Relaxed surfaces of GdNiSn2 (Pnma)

Miller indices refer to the conventional cell with roughly a = 16.2 Å, b = 4.5 Å, c = 14.8 Å. A slab's termination, or an adsorbate's site, needn't be the most stable one. Unless it was free, the lattice is the bulk crystal's, which may come from another functional.

A (100) slab (12 Gd, 12 Ni and 24 Sn atoms, net moment 28.7 μB), relaxed in RPBE with the first 31 atoms held:
48
Lattice="4.5144 0 0 0 14.9703 0 0 0 31.8761" pbc="T T F"
Gd 3.386 9.093 10.908
Gd 1.129 14.567 11.006
Sn 3.386 5.597 11.355
Sn 3.386 12.361 11.589
Ni 1.129 6.851 11.826
Ni 1.129 11.221 11.782
Sn 3.386 1.603 12.029
Sn 1.129 9.088 13.225
Ni 3.386 14.336 13.429
Ni 3.386 3.736 13.473
Sn 1.129 4.876 13.665
Sn 1.129 13.082 13.9
Gd 3.386 7.082 14.249
Gd 1.129 1.608 14.347
Gd 3.386 10.939 14.678
Ni 1.129 9.036 15.882
Sn 3.386 14.238 15.995
Sn 3.386 3.671 16.131
Sn 1.129 6.306 16.377
Sn 3.386 8.664 17.069
Sn 1.129 11.299 17.315
Sn 1.129 0.732 17.452
Ni 3.386 5.934 17.565
Gd 1.129 4.031 18.768
Gd 3.386 13.363 19.099
Gd 1.129 7.888 19.198
Sn 3.386 1.888 19.546
Sn 3.386 10.095 19.781
Ni 1.129 0.635 20.017
Ni 1.129 11.234 19.973
Sn 3.386 5.882 20.221
Ni 1.129 13.567 7.905
Sn 1.129 1.254 8.058
Sn 3.386 4.349 8.5
Sn 3.386 14.033 8.731
Sn 1.129 6.528 9.138
Sn 1.129 11.384 9.215
Ni 3.386 1.755 9.367
Gd 1.129 3.368 10.728
Ni 3.386 3.678 21.478
Ni 3.386 8.109 21.54
Sn 1.129 13.392 21.515
Sn 1.129 2.631 22.076
Gd 3.386 0.474 22.348
Gd 1.129 5.916 22.45
Sn 1.129 9.261 22.383
Gd 3.386 11.414 22.595
Sn 3.386 8.101 24.179

A (100) slab (12 Gd, 12 Ni and 24 Sn atoms, net moment 28.7 μB), relaxed in RPBE with the first 38 atoms held:
48
Lattice="4.5144 0 0 0 14.9703 0 0 0 31.8761" pbc="T T F"
Sn 3.386 8.101 6.447
Gd 3.386 11.414 8.031
Gd 1.129 5.916 8.176
Sn 1.129 9.261 8.243
Gd 3.386 0.474 8.278
Sn 1.129 2.631 8.55
Ni 3.386 3.678 9.148
Ni 3.386 8.109 9.086
Sn 1.129 13.392 9.111
Sn 3.386 5.882 10.405
Ni 1.129 0.635 10.609
Ni 1.129 11.234 10.653
Sn 3.386 10.095 10.845
Sn 3.386 1.888 11.08
Gd 1.129 7.888 11.428
Gd 3.386 13.363 11.527
Gd 1.129 4.031 11.858
Ni 3.386 5.934 13.061
Sn 1.129 0.732 13.174
Sn 1.129 11.299 13.311
Sn 3.386 8.664 13.557
Sn 1.129 6.306 14.249
Sn 3.386 3.671 14.495
Sn 3.386 14.238 14.632
Ni 1.129 9.036 14.745
Gd 3.386 10.939 15.948
Gd 1.129 1.608 16.279
Gd 3.386 7.082 16.378
Sn 1.129 13.082 16.726
Sn 1.129 4.876 16.961
Ni 3.386 3.736 17.153
Ni 3.386 14.336 17.197
Sn 1.129 9.088 17.401
Sn 3.386 1.603 18.597
Ni 1.129 6.851 18.8
Ni 1.129 11.221 18.844
Sn 3.386 12.361 19.037
Sn 3.386 5.597 19.271
Gd 1.129 14.58 19.647
Gd 3.386 9.037 19.701
Gd 1.129 3.369 19.9
Ni 3.386 1.752 21.263
Sn 1.129 11.384 21.406
Sn 1.129 6.52 21.492
Sn 3.386 14.027 21.904
Sn 3.386 4.346 22.128
Sn 1.129 1.261 22.587
Ni 1.129 13.564 22.728

A (100) slab with H added as an adsorbate (24 Gd, 1 H, 24 Ni and 48 Sn atoms, net moment 57.6 μB), relaxed in RPBE with the first 78 atoms held:
97
Lattice="9.0287 0 0 0 14.9703 0 0 0 31.8761" pbc="T T F"
Ni 1.129 13.567 6.655
Ni 5.643 13.567 6.655
Sn 1.129 1.254 6.808
Sn 5.643 1.254 6.808
Sn 3.386 4.349 7.25
Sn 7.9 4.349 7.25
Sn 3.386 14.033 7.481
Sn 7.9 14.033 7.481
Sn 1.129 6.528 7.888
Sn 5.643 6.528 7.888
Sn 1.129 11.384 7.965
Sn 5.643 11.384 7.965
Ni 3.386 1.755 8.117
Ni 7.9 1.755 8.117
Gd 1.129 3.368 9.478
Gd 5.643 3.368 9.478
Gd 3.386 9.093 9.658
Gd 7.9 9.093 9.658
Gd 1.129 14.567 9.756
Gd 5.643 14.567 9.756
Sn 3.386 5.597 10.105
Sn 7.9 5.597 10.105
Sn 3.386 12.361 10.339
Sn 7.9 12.361 10.339
Ni 1.129 11.221 10.532
Ni 5.643 11.221 10.532
Ni 1.129 6.851 10.576
Ni 5.643 6.851 10.576
Sn 3.386 1.603 10.779
Sn 7.9 1.603 10.779
Sn 1.129 9.088 11.975
Sn 5.643 9.088 11.975
Ni 3.386 3.736 12.223
Ni 7.9 3.736 12.223
Ni 3.386 14.336 12.179
Ni 7.9 14.336 12.179
Sn 1.129 4.876 12.415
Sn 5.643 4.876 12.415
Sn 1.129 13.082 12.65
Sn 5.643 13.082 12.65
Gd 3.386 7.082 12.999
Gd 7.9 7.082 12.999
Gd 1.129 1.608 13.097
Gd 5.643 1.608 13.097
Gd 3.386 10.939 13.428
Gd 7.9 10.939 13.428
Ni 1.129 9.036 14.632
Ni 5.643 9.036 14.632
Sn 3.386 14.238 14.745
Sn 7.9 14.238 14.745
Sn 3.386 3.671 14.881
Sn 7.9 3.671 14.881
Sn 1.129 6.306 15.127
Sn 5.643 6.306 15.127
Sn 3.386 8.664 15.819
Sn 7.9 8.664 15.819
Sn 1.129 11.299 16.065
Sn 5.643 11.299 16.065
Sn 1.129 0.732 16.202
Sn 5.643 0.732 16.202
Ni 3.386 5.934 16.315
Ni 7.9 5.934 16.315
Gd 1.129 4.031 17.518
Gd 5.643 4.031 17.518
Gd 3.386 13.363 17.849
Gd 7.9 13.363 17.849
Gd 1.129 7.888 17.948
Gd 5.643 7.888 17.948
Sn 3.386 1.888 18.296
Sn 7.9 1.888 18.296
Sn 3.386 10.095 18.531
Sn 7.9 10.095 18.531
Ni 1.129 11.234 18.723
Ni 5.643 11.234 18.723
Ni 1.129 0.635 18.767
Ni 5.643 0.635 18.767
Sn 3.386 5.882 18.971
Sn 7.9 5.882 18.971
Ni 3.386 3.675 20.234
Ni 7.9 3.702 20.227
Sn 1.169 13.402 20.193
Sn 5.602 13.401 20.193
Ni 3.386 8.104 20.313
Ni 7.9 8.069 20.321
Sn 1.103 2.629 20.826
Sn 5.669 2.63 20.825
Sn 1.095 9.352 21.02
Sn 5.676 9.352 21.02
Gd 3.386 0.488 21.096
Gd 7.9 0.333 21.229
Gd 1.14 5.983 21.193
Gd 5.631 5.983 21.193
Gd 3.386 11.459 21.36
Gd 7.9 11.66 21.517
H 7.9 13.565 22.623
Sn 3.386 8.354 22.916
Sn 7.9 8.355 22.933

A (100) slab with H added as an adsorbate (24 Gd, 1 H, 24 Ni and 48 Sn atoms, net moment 57.5 μB), relaxed in RPBE with the first 78 atoms held:
97
Lattice="9.0287 0 0 0 14.9703 0 0 0 31.8761" pbc="T T F"
Ni 1.129 13.567 6.655
Ni 5.643 13.567 6.655
Sn 1.129 1.254 6.808
Sn 5.643 1.254 6.808
Sn 3.386 4.349 7.25
Sn 7.9 4.349 7.25
Sn 3.386 14.033 7.481
Sn 7.9 14.033 7.481
Sn 1.129 6.528 7.888
Sn 5.643 6.528 7.888
Sn 1.129 11.384 7.965
Sn 5.643 11.384 7.965
Ni 3.386 1.755 8.117
Ni 7.9 1.755 8.117
Gd 1.129 3.368 9.478
Gd 5.643 3.368 9.478
Gd 3.386 9.093 9.658
Gd 7.9 9.093 9.658
Gd 1.129 14.567 9.756
Gd 5.643 14.567 9.756
Sn 3.386 5.597 10.105
Sn 7.9 5.597 10.105
Sn 3.386 12.361 10.339
Sn 7.9 12.361 10.339
Ni 1.129 11.221 10.532
Ni 5.643 11.221 10.532
Ni 1.129 6.851 10.576
Ni 5.643 6.851 10.576
Sn 3.386 1.603 10.779
Sn 7.9 1.603 10.779
Sn 1.129 9.088 11.975
Sn 5.643 9.088 11.975
Ni 3.386 3.736 12.223
Ni 7.9 3.736 12.223
Ni 3.386 14.336 12.179
Ni 7.9 14.336 12.179
Sn 1.129 4.876 12.415
Sn 5.643 4.876 12.415
Sn 1.129 13.082 12.65
Sn 5.643 13.082 12.65
Gd 3.386 7.082 12.999
Gd 7.9 7.082 12.999
Gd 1.129 1.608 13.097
Gd 5.643 1.608 13.097
Gd 3.386 10.939 13.428
Gd 7.9 10.939 13.428
Ni 1.129 9.036 14.632
Ni 5.643 9.036 14.632
Sn 3.386 14.238 14.745
Sn 7.9 14.238 14.745
Sn 3.386 3.671 14.881
Sn 7.9 3.671 14.881
Sn 1.129 6.306 15.127
Sn 5.643 6.306 15.127
Sn 3.386 8.664 15.819
Sn 7.9 8.664 15.819
Sn 1.129 11.299 16.065
Sn 5.643 11.299 16.065
Sn 1.129 0.732 16.202
Sn 5.643 0.732 16.202
Ni 3.386 5.934 16.315
Ni 7.9 5.934 16.315
Gd 1.129 4.031 17.518
Gd 5.643 4.031 17.518
Gd 3.386 13.363 17.849
Gd 7.9 13.363 17.849
Gd 1.129 7.888 17.948
Gd 5.643 7.888 17.948
Sn 3.386 1.888 18.296
Sn 7.9 1.888 18.296
Sn 3.386 10.095 18.531
Sn 7.9 10.095 18.531
Ni 1.129 11.234 18.723
Ni 5.643 11.234 18.723
Ni 1.129 0.635 18.767
Ni 5.643 0.635 18.767
Sn 3.386 5.882 18.971
Sn 7.9 5.882 18.971
Ni 7.901 3.682 20.219
Ni 3.386 8.127 20.272
Ni 7.9 8.107 20.285
Sn 1.129 13.38 20.264
Sn 5.642 13.38 20.264
Ni 3.386 3.765 20.423
Sn 1.109 2.59 20.785
Sn 5.663 2.591 20.785
Gd 7.9 0.442 21.092
Gd 3.386 0.46 21.09
Sn 1.129 9.235 21.133
Sn 5.643 9.236 21.134
Gd 1.223 5.859 21.231
Gd 5.55 5.857 21.23
Gd 3.386 11.402 21.331
Gd 7.9 11.398 21.338
H 3.386 4.82 21.644
Sn 3.386 8.096 22.928
Sn 7.9 8.074 22.926

A (100) slab with N added as an adsorbate (24 Gd, 1 N, 24 Ni and 48 Sn atoms, net moment 57.1 μB), relaxed in RPBE with the first 78 atoms held:
97
Lattice="9.0287 0 0 0 14.9703 0 0 0 31.8761" pbc="T T F"
Ni 1.129 13.567 6.655
Ni 5.643 13.567 6.655
Sn 1.129 1.254 6.808
Sn 5.643 1.254 6.808
Sn 3.386 4.349 7.25
Sn 7.9 4.349 7.25
Sn 3.386 14.033 7.481
Sn 7.9 14.033 7.481
Sn 1.129 6.528 7.888
Sn 5.643 6.528 7.888
Sn 1.129 11.384 7.965
Sn 5.643 11.384 7.965
Ni 3.386 1.755 8.117
Ni 7.9 1.755 8.117
Gd 1.129 3.368 9.478
Gd 5.643 3.368 9.478
Gd 3.386 9.093 9.658
Gd 7.9 9.093 9.658
Gd 1.129 14.567 9.756
Gd 5.643 14.567 9.756
Sn 3.386 5.597 10.105
Sn 7.9 5.597 10.105
Sn 3.386 12.361 10.339
Sn 7.9 12.361 10.339
Ni 1.129 11.221 10.532
Ni 5.643 11.221 10.532
Ni 1.129 6.851 10.576
Ni 5.643 6.851 10.576
Sn 3.386 1.603 10.779
Sn 7.9 1.603 10.779
Sn 1.129 9.088 11.975
Sn 5.643 9.088 11.975
Ni 3.386 3.736 12.223
Ni 7.9 3.736 12.223
Ni 3.386 14.336 12.179
Ni 7.9 14.336 12.179
Sn 1.129 4.876 12.415
Sn 5.643 4.876 12.415
Sn 1.129 13.082 12.65
Sn 5.643 13.082 12.65
Gd 3.386 7.082 12.999
Gd 7.9 7.082 12.999
Gd 1.129 1.608 13.097
Gd 5.643 1.608 13.097
Gd 3.386 10.939 13.428
Gd 7.9 10.939 13.428
Ni 1.129 9.036 14.632
Ni 5.643 9.036 14.632
Sn 3.386 14.238 14.745
Sn 7.9 14.238 14.745
Sn 3.386 3.671 14.881
Sn 7.9 3.671 14.881
Sn 1.129 6.306 15.127
Sn 5.643 6.306 15.127
Sn 3.386 8.664 15.819
Sn 7.9 8.664 15.819
Sn 1.129 11.299 16.065
Sn 5.643 11.299 16.065
Sn 1.129 0.732 16.202
Sn 5.643 0.732 16.202
Ni 3.386 5.934 16.315
Ni 7.9 5.934 16.315
Gd 1.129 4.031 17.518
Gd 5.643 4.031 17.518
Gd 3.386 13.363 17.849
Gd 7.9 13.363 17.849
Gd 1.129 7.888 17.948
Gd 5.643 7.888 17.948
Sn 3.386 1.888 18.296
Sn 7.9 1.888 18.296
Sn 3.386 10.095 18.531
Sn 7.9 10.095 18.531
Ni 1.129 11.234 18.723
Ni 5.643 11.234 18.723
Ni 1.129 0.635 18.767
Ni 5.643 0.635 18.767
Sn 3.386 5.882 18.971
Sn 7.9 5.882 18.971
Ni 3.386 3.651 20.192
Ni 7.9 3.661 20.179
Ni 7.9 8.104 20.283
Sn 1.129 13.418 20.251
Sn 5.642 13.418 20.251
Ni 3.386 8.085 20.436
Sn 1.119 2.658 20.834
Sn 5.653 2.658 20.833
Sn 1.097 9.355 20.972
Sn 5.674 9.355 20.971
Gd 3.386 0.501 21.094
Gd 7.9 0.486 21.094
Gd 1.361 6.005 21.332
Gd 5.411 6.005 21.332
Gd 3.386 11.486 21.295
Gd 7.9 11.499 21.372
N 3.386 6.669 22.036
Sn 7.9 8.398 22.913
Sn 3.386 8.521 23.106

A (100) slab (24 Gd, 24 Ni and 48 Sn atoms, net moment 57.6 μB), relaxed in RPBE with the first 78 atoms held:
96
Lattice="9.0287 0 0 0 14.9703 0 0 0 31.8761" pbc="T T F"
Ni 1.129 13.567 6.655
Ni 5.643 13.567 6.655
Sn 1.129 1.254 6.808
Sn 5.643 1.254 6.808
Sn 3.386 4.349 7.25
Sn 7.9 4.349 7.25
Sn 3.386 14.033 7.481
Sn 7.9 14.033 7.481
Sn 1.129 6.528 7.888
Sn 5.643 6.528 7.888
Sn 1.129 11.384 7.965
Sn 5.643 11.384 7.965
Ni 3.386 1.755 8.117
Ni 7.9 1.755 8.117
Gd 1.129 3.368 9.478
Gd 5.643 3.368 9.478
Gd 3.386 9.093 9.658
Gd 7.9 9.093 9.658
Gd 1.129 14.567 9.756
Gd 5.643 14.567 9.756
Sn 3.386 5.597 10.105
Sn 7.9 5.597 10.105
Sn 3.386 12.361 10.339
Sn 7.9 12.361 10.339
Ni 1.129 11.221 10.532
Ni 5.643 11.221 10.532
Ni 1.129 6.851 10.576
Ni 5.643 6.851 10.576
Sn 3.386 1.603 10.779
Sn 7.9 1.603 10.779
Sn 1.129 9.088 11.975
Sn 5.643 9.088 11.975
Ni 3.386 3.736 12.223
Ni 7.9 3.736 12.223
Ni 3.386 14.336 12.179
Ni 7.9 14.336 12.179
Sn 1.129 4.876 12.415
Sn 5.643 4.876 12.415
Sn 1.129 13.082 12.65
Sn 5.643 13.082 12.65
Gd 3.386 7.082 12.999
Gd 7.9 7.082 12.999
Gd 1.129 1.608 13.097
Gd 5.643 1.608 13.097
Gd 3.386 10.939 13.428
Gd 7.9 10.939 13.428
Ni 1.129 9.036 14.632
Ni 5.643 9.036 14.632
Sn 3.386 14.238 14.745
Sn 7.9 14.238 14.745
Sn 3.386 3.671 14.881
Sn 7.9 3.671 14.881
Sn 1.129 6.306 15.127
Sn 5.643 6.306 15.127
Sn 3.386 8.664 15.819
Sn 7.9 8.664 15.819
Sn 1.129 11.299 16.065
Sn 5.643 11.299 16.065
Sn 1.129 0.732 16.202
Sn 5.643 0.732 16.202
Ni 3.386 5.934 16.315
Ni 7.9 5.934 16.315
Gd 1.129 4.031 17.518
Gd 5.643 4.031 17.518
Gd 3.386 13.363 17.849
Gd 7.9 13.363 17.849
Gd 1.129 7.888 17.948
Gd 5.643 7.888 17.948
Sn 3.386 1.888 18.296
Sn 7.9 1.888 18.296
Sn 3.386 10.095 18.531
Sn 7.9 10.095 18.531
Ni 1.129 11.234 18.723
Ni 5.643 11.234 18.723
Ni 1.129 0.635 18.767
Ni 5.643 0.635 18.767
Sn 3.386 5.882 18.971
Sn 7.9 5.882 18.971
Ni 3.386 3.684 20.228
Ni 7.9 3.684 20.228
Ni 3.386 8.098 20.299
Ni 7.9 8.098 20.298
Sn 1.129 13.392 20.265
Sn 5.643 13.392 20.265
Sn 1.129 2.64 20.831
Sn 5.643 2.64 20.831
Gd 3.386 0.476 21.087
Gd 7.9 0.476 21.087
Sn 1.128 9.279 21.075
Sn 5.643 9.279 21.075
Gd 1.129 5.94 21.201
Gd 5.643 5.94 21.201
Gd 3.386 11.428 21.359
Gd 7.9 11.428 21.359
Sn 3.386 8.23 22.937
Sn 7.9 8.226 22.936

A (100) slab with C added as an adsorbate (1 C, 24 Gd, 24 Ni and 48 Sn atoms, net moment 57.1 μB), relaxed in RPBE with the first 78 atoms held:
97
Lattice="9.0287 0 0 0 14.9703 0 0 0 31.8761" pbc="T T F"
Ni 1.129 13.567 6.655
Ni 5.643 13.567 6.655
Sn 1.129 1.254 6.808
Sn 5.643 1.254 6.808
Sn 3.386 4.349 7.25
Sn 7.9 4.349 7.25
Sn 3.386 14.033 7.481
Sn 7.9 14.033 7.481
Sn 1.129 6.528 7.888
Sn 5.643 6.528 7.888
Sn 1.129 11.384 7.965
Sn 5.643 11.384 7.965
Ni 3.386 1.755 8.117
Ni 7.9 1.755 8.117
Gd 1.129 3.368 9.478
Gd 5.643 3.368 9.478
Gd 3.386 9.093 9.658
Gd 7.9 9.093 9.658
Gd 1.129 14.567 9.756
Gd 5.643 14.567 9.756
Sn 3.386 5.597 10.105
Sn 7.9 5.597 10.105
Sn 3.386 12.361 10.339
Sn 7.9 12.361 10.339
Ni 1.129 11.221 10.532
Ni 5.643 11.221 10.532
Ni 1.129 6.851 10.576
Ni 5.643 6.851 10.576
Sn 3.386 1.603 10.779
Sn 7.9 1.603 10.779
Sn 1.129 9.088 11.975
Sn 5.643 9.088 11.975
Ni 3.386 3.736 12.223
Ni 7.9 3.736 12.223
Ni 3.386 14.336 12.179
Ni 7.9 14.336 12.179
Sn 1.129 4.876 12.415
Sn 5.643 4.876 12.415
Sn 1.129 13.082 12.65
Sn 5.643 13.082 12.65
Gd 3.386 7.082 12.999
Gd 7.9 7.082 12.999
Gd 1.129 1.608 13.097
Gd 5.643 1.608 13.097
Gd 3.386 10.939 13.428
Gd 7.9 10.939 13.428
Ni 1.129 9.036 14.632
Ni 5.643 9.036 14.632
Sn 3.386 14.238 14.745
Sn 7.9 14.238 14.745
Sn 3.386 3.671 14.881
Sn 7.9 3.671 14.881
Sn 1.129 6.306 15.127
Sn 5.643 6.306 15.127
Sn 3.386 8.664 15.819
Sn 7.9 8.664 15.819
Sn 1.129 11.299 16.065
Sn 5.643 11.299 16.065
Sn 1.129 0.732 16.202
Sn 5.643 0.732 16.202
Ni 3.386 5.934 16.315
Ni 7.9 5.934 16.315
Gd 1.129 4.031 17.518
Gd 5.643 4.031 17.518
Gd 3.386 13.363 17.849
Gd 7.9 13.363 17.849
Gd 1.129 7.888 17.948
Gd 5.643 7.888 17.948
Sn 3.386 1.888 18.296
Sn 7.9 1.888 18.296
Sn 3.386 10.095 18.531
Sn 7.9 10.095 18.531
Ni 1.129 11.234 18.723
Ni 5.643 11.234 18.723
Ni 1.129 0.635 18.767
Ni 5.643 0.635 18.767
Sn 3.386 5.882 18.971
Sn 7.9 5.882 18.971
Ni 7.901 3.647 20.193
Ni 3.386 3.659 20.187
Ni 3.385 8.1 20.285
Sn 1.124 13.414 20.251
Sn 5.648 13.414 20.251
Ni 7.899 8.09 20.408
Sn 1.137 2.64 20.825
Sn 5.635 2.64 20.824
Sn 1.156 9.355 20.918
Sn 5.615 9.355 20.919
Gd 3.386 0.477 21.093
Gd 7.9 0.49 21.097
Gd 0.954 5.976 21.305
Gd 5.819 5.972 21.306
Gd 7.9 11.468 21.318
Gd 3.386 11.51 21.378
C 7.9 6.767 21.993
Sn 3.384 8.463 22.899
Sn 7.901 8.604 23.107

A (100) slab with C added as an adsorbate (1 C, 24 Gd, 24 Ni and 48 Sn atoms, net moment 57 μB), relaxed in RPBE with the first 78 atoms held:
97
Lattice="9.0287 0 0 0 14.9703 0 0 0 31.8761" pbc="T T F"
Ni 1.129 13.567 6.655
Ni 5.643 13.567 6.655
Sn 1.129 1.254 6.808
Sn 5.643 1.254 6.808
Sn 3.386 4.349 7.25
Sn 7.9 4.349 7.25
Sn 3.386 14.033 7.481
Sn 7.9 14.033 7.481
Sn 1.129 6.528 7.888
Sn 5.643 6.528 7.888
Sn 1.129 11.384 7.965
Sn 5.643 11.384 7.965
Ni 3.386 1.755 8.117
Ni 7.9 1.755 8.117
Gd 1.129 3.368 9.478
Gd 5.643 3.368 9.478
Gd 3.386 9.093 9.658
Gd 7.9 9.093 9.658
Gd 1.129 14.567 9.756
Gd 5.643 14.567 9.756
Sn 3.386 5.597 10.105
Sn 7.9 5.597 10.105
Sn 3.386 12.361 10.339
Sn 7.9 12.361 10.339
Ni 1.129 11.221 10.532
Ni 5.643 11.221 10.532
Ni 1.129 6.851 10.576
Ni 5.643 6.851 10.576
Sn 3.386 1.603 10.779
Sn 7.9 1.603 10.779
Sn 1.129 9.088 11.975
Sn 5.643 9.088 11.975
Ni 3.386 3.736 12.223
Ni 7.9 3.736 12.223
Ni 3.386 14.336 12.179
Ni 7.9 14.336 12.179
Sn 1.129 4.876 12.415
Sn 5.643 4.876 12.415
Sn 1.129 13.082 12.65
Sn 5.643 13.082 12.65
Gd 3.386 7.082 12.999
Gd 7.9 7.082 12.999
Gd 1.129 1.608 13.097
Gd 5.643 1.608 13.097
Gd 3.386 10.939 13.428
Gd 7.9 10.939 13.428
Ni 1.129 9.036 14.632
Ni 5.643 9.036 14.632
Sn 3.386 14.238 14.745
Sn 7.9 14.238 14.745
Sn 3.386 3.671 14.881
Sn 7.9 3.671 14.881
Sn 1.129 6.306 15.127
Sn 5.643 6.306 15.127
Sn 3.386 8.664 15.819
Sn 7.9 8.664 15.819
Sn 1.129 11.299 16.065
Sn 5.643 11.299 16.065
Sn 1.129 0.732 16.202
Sn 5.643 0.732 16.202
Ni 3.386 5.934 16.315
Ni 7.9 5.934 16.315
Gd 1.129 4.031 17.518
Gd 5.643 4.031 17.518
Gd 3.386 13.363 17.849
Gd 7.9 13.363 17.849
Gd 1.129 7.888 17.948
Gd 5.643 7.888 17.948
Sn 3.386 1.888 18.296
Sn 7.9 1.888 18.296
Sn 3.386 10.095 18.531
Sn 7.9 10.095 18.531
Ni 1.129 11.234 18.723
Ni 5.643 11.234 18.723
Ni 1.129 0.635 18.767
Ni 5.643 0.635 18.767
Sn 3.386 5.882 18.971
Sn 7.9 5.882 18.971
Ni 7.9 3.647 20.207
Ni 7.9 8.14 20.273
Sn 1.113 13.391 20.264
Sn 5.659 13.391 20.264
Ni 3.385 8.04 20.355
Ni 3.386 4.008 20.701
Sn 1.165 2.635 20.797
Sn 5.607 2.634 20.797
Gd 3.386 0.455 21.093
Gd 7.9 0.495 21.096
Sn 1.161 9.23 21.111
Sn 5.61 9.229 21.112
Gd 0.964 5.894 21.273
Gd 5.808 5.893 21.273
Gd 3.386 11.444 21.272
Gd 7.9 11.379 21.374
C 3.386 5.796 21.464
Sn 3.387 7.451 22.963
Sn 7.9 8.293 22.961

A (100) slab with O added as an adsorbate (24 Gd, 24 Ni, 1 O and 48 Sn atoms, net moment 57.5 μB), relaxed in RPBE with the first 78 atoms held:
97
Lattice="9.0287 0 0 0 14.9703 0 0 0 31.8761" pbc="T T F"
Ni 1.129 13.567 6.655
Ni 5.643 13.567 6.655
Sn 1.129 1.254 6.808
Sn 5.643 1.254 6.808
Sn 3.386 4.349 7.25
Sn 7.9 4.349 7.25
Sn 3.386 14.033 7.481
Sn 7.9 14.033 7.481
Sn 1.129 6.528 7.888
Sn 5.643 6.528 7.888
Sn 1.129 11.384 7.965
Sn 5.643 11.384 7.965
Ni 3.386 1.755 8.117
Ni 7.9 1.755 8.117
Gd 1.129 3.368 9.478
Gd 5.643 3.368 9.478
Gd 3.386 9.093 9.658
Gd 7.9 9.093 9.658
Gd 1.129 14.567 9.756
Gd 5.643 14.567 9.756
Sn 3.386 5.597 10.105
Sn 7.9 5.597 10.105
Sn 3.386 12.361 10.339
Sn 7.9 12.361 10.339
Ni 1.129 11.221 10.532
Ni 5.643 11.221 10.532
Ni 1.129 6.851 10.576
Ni 5.643 6.851 10.576
Sn 3.386 1.603 10.779
Sn 7.9 1.603 10.779
Sn 1.129 9.088 11.975
Sn 5.643 9.088 11.975
Ni 3.386 3.736 12.223
Ni 7.9 3.736 12.223
Ni 3.386 14.336 12.179
Ni 7.9 14.336 12.179
Sn 1.129 4.876 12.415
Sn 5.643 4.876 12.415
Sn 1.129 13.082 12.65
Sn 5.643 13.082 12.65
Gd 3.386 7.082 12.999
Gd 7.9 7.082 12.999
Gd 1.129 1.608 13.097
Gd 5.643 1.608 13.097
Gd 3.386 10.939 13.428
Gd 7.9 10.939 13.428
Ni 1.129 9.036 14.632
Ni 5.643 9.036 14.632
Sn 3.386 14.238 14.745
Sn 7.9 14.238 14.745
Sn 3.386 3.671 14.881
Sn 7.9 3.671 14.881
Sn 1.129 6.306 15.127
Sn 5.643 6.306 15.127
Sn 3.386 8.664 15.819
Sn 7.9 8.664 15.819
Sn 1.129 11.299 16.065
Sn 5.643 11.299 16.065
Sn 1.129 0.732 16.202
Sn 5.643 0.732 16.202
Ni 3.386 5.934 16.315
Ni 7.9 5.934 16.315
Gd 1.129 4.031 17.518
Gd 5.643 4.031 17.518
Gd 3.386 13.363 17.849
Gd 7.9 13.363 17.849
Gd 1.129 7.888 17.948
Gd 5.643 7.888 17.948
Sn 3.386 1.888 18.296
Sn 7.9 1.888 18.296
Sn 3.386 10.095 18.531
Sn 7.9 10.095 18.531
Ni 1.129 11.234 18.723
Ni 5.643 11.234 18.723
Ni 1.129 0.635 18.767
Ni 5.643 0.635 18.767
Sn 3.386 5.882 18.971
Sn 7.9 5.882 18.971
Ni 3.386 3.707 20.222
Ni 7.9 3.675 20.233
Sn 1.081 13.401 20.163
Sn 5.69 13.401 20.163
Ni 3.386 8.057 20.32
Ni 7.9 8.102 20.322
Sn 1.157 2.633 20.814
Sn 5.614 2.633 20.814
Sn 1.182 9.376 21.025
Sn 5.59 9.376 21.025
Gd 7.9 0.479 21.106
Gd 1.11 6.001 21.198
Gd 5.662 6.001 21.198
Gd 7.9 11.468 21.365
Gd 3.386 0.264 21.452
Gd 3.386 11.787 21.771
O 3.386 13.602 22.762
Sn 3.386 8.301 22.933
Sn 7.9 8.373 22.913
